Relaxed point defects in Ca9AsSb2B3O9 (P63/mcm)

Each is one defect in a periodic cell, named by the atoms that it adds and removes. Nearby atoms may have rearranged, and its site needn't be the most stable one. Unless it was free, the lattice is the bulk crystal's, which may come from another functional.

N in place of one O atom (As2B6Ca18NO17Sb4, charge -1), loosely relaxed in r2SCAN:
48
Lattice="-4.426 -7.666 0 -8.8519 0 0 0 0 -12.5806" pbc="T T T"
Ca -7.314 -7.662 -11.169
Ca -7.403 -2.528 -11.167
Ca -11.816 -5.174 -11.139
Ca -13.18 -7.637 -9.437
N -11.041 -6.486 -9.436
O -6.554 -6.311 -9.436
Ca -8.945 -5.202 -9.43
B -5.936 -5.087 -9.436
O -4.569 -5.026 -9.437
O -6.673 -3.939 -9.436
O -2.162 -3.704 -9.437
O -8.953 -2.506 -9.436
Ca -4.417 -2.533 -9.427
B -1.471 -2.527 -9.436
O -6.517 -1.274 -9.436
O -2.15 -1.339 -9.434
O -4.482 -0.059 -9.436
B -5.891 -0.01 -9.436
Ca -7.318 -7.659 -7.703
Ca -11.819 -5.171 -7.735
Ca -7.403 -2.527 -7.706
Sb -8.827 -5.105 -6.269
Sb -4.425 -2.553 -6.273
As -0.019 -0.014 -6.25
Ca -10.382 -7.655 -4.912
Ca -5.868 -5.148 -4.902
Ca -10.299 -2.509 -4.907
O -8.757 -7.664 -3.145
O -6.686 -6.482 -3.145
O -11.119 -6.299 -3.146
B -11.795 -5.103 -3.146
Ca -8.847 -5.109 -3.135
O -4.317 -5.116 -3.145
O -11.109 -3.917 -3.145
O -6.681 -3.747 -3.145
O -8.743 -2.554 -3.145
B -7.368 -2.561 -3.145
Ca -4.426 -2.549 -3.145
O -6.693 -1.364 -3.146
O -2.265 -1.186 -3.146
B -2.96 0 -3.146
Ca -0.004 -0.002 -3.145
Ca -10.385 -7.653 -1.379
Ca -5.87 -5.149 -1.388
Ca -1.449 -2.507 -1.384
Sb -8.833 -5.103 -0.041
Sb -4.426 -2.555 -0.023
As -0.016 -0.012 -0.033

N in place of one O atom (As2B6Ca18NO17Sb4, charge +1), loosely relaxed in r2SCAN:
48
Lattice="-4.426 -7.666 0 -8.8519 0 0 0 0 -12.5806" pbc="T T T"
Sb -4.412 -2.622 -12.555
As -8.813 -0.004 -12.563
Ca -2.866 -0.032 -11.357
Ca -11.794 -5.198 -11.28
Ca -7.364 -2.459 -11.283
B -10.23 -7.58 -9.436
O -7.805 -6.654 -9.434
O -10.972 -6.415 -9.435
O -4.697 -5.482 -9.435
Ca -9.051 -4.879 -9.435
B -5.763 -4.813 -9.437
O -6.693 -3.974 -9.436
O -2.229 -3.638 -9.434
O -8.919 -2.545 -9.436
B -1.452 -2.484 -9.435
Ca -4.241 -2.33 -9.443
O -2.018 -1.242 -9.435
O -6.491 -1.141 -9.435
Ca -8.691 -0.15 -9.435
N -4.375 -0.069 -9.436
Ca -11.794 -5.197 -7.591
Ca -7.367 -2.457 -7.59
Ca -2.868 -0.027 -7.516
Sb -8.83 -5.086 -6.291
Sb -4.416 -2.626 -6.301
As -8.817 -0.003 -6.304
Ca -10.356 -7.658 -4.889
Ca -5.869 -5.149 -4.882
Ca -10.286 -2.531 -4.886
Ca -4.408 -2.575 -3.153
O -6.666 -6.494 -3.146
O -11.103 -6.309 -3.145
B -11.782 -5.115 -3.145
Ca -8.838 -5.109 -3.143
O -4.305 -5.128 -3.145
O -11.101 -3.926 -3.145
O -6.669 -3.753 -3.146
B -7.354 -2.565 -3.145
O -8.728 -2.55 -3.145
O -6.669 -1.374 -3.145
O -2.247 -1.196 -3.146
Ca -8.827 -0.004 -3.145
O -4.311 -0.011 -3.145
B -2.94 -0.01 -3.146
Ca -10.357 -7.656 -1.4
Ca -5.872 -5.147 -1.408
Ca -10.287 -2.529 -1.405
Sb -8.83 -5.084 -0.002

N in place of one O atom (As2B6Ca18NO17Sb4, atomic moments summing to 0.5 μB), loosely relaxed in r2SCAN:
48
Lattice="-4.426 -7.666 0 -8.8519 0 0 0 0 -12.5806" pbc="T T T"
Sb -4.446 -2.532 -12.564
Ca -11.77 -5.149 -11.35
Ca -7.37 -7.615 -11.208
Ca -7.419 -2.467 -11.23
N -10.807 -6.319 -9.463
O -12.249 -6.138 -9.473
B -10.323 -7.651 -9.443
O -6.458 -6.243 -9.404
Ca -8.925 -5.003 -9.436
O -6.605 -3.837 -9.429
O -2.357 -3.698 -9.445
O -9.068 -2.613 -9.437
B -1.605 -2.567 -9.438
Ca -4.465 -2.46 -9.432
O -2.229 -1.339 -9.432
O -6.681 -1.121 -9.433
Ca -0.168 -0.238 -9.433
O -4.511 -0.067 -9.433
B -5.969 -5.004 -9.303
Ca -7.379 -7.625 -7.647
Ca -2.973 -5.147 -7.581
Ca -7.429 -2.456 -7.633
Sb -8.839 -5.067 -6.296
Sb -4.45 -2.519 -6.287
As -0.049 -0.025 -6.259
Ca -10.392 -7.651 -4.895
Ca -5.887 -5.139 -4.899
Ca -1.465 -2.483 -4.896
O -6.704 -6.467 -3.154
O -4.335 -5.1 -3.15
O -6.691 -3.736 -3.152
O -8.758 -2.545 -3.151
Ca -4.446 -7.661 -3.148
O -8.774 -7.648 -3.146
B -7.403 -7.65 -3.149
O -11.133 -6.283 -3.147
Ca -8.861 -5.084 -3.137
B -2.961 -5.088 -3.148
O -2.278 -3.9 -3.146
B -7.384 -2.552 -3.15
Ca -4.442 -2.54 -3.143
O -6.706 -1.357 -3.149
O -2.287 -1.172 -3.148
Ca -10.391 -7.654 -1.401
Ca -5.891 -5.141 -1.401
Ca -1.461 -2.478 -1.401
Sb -8.818 -5.068 -0.023
As -0.048 -0.021 -0.041
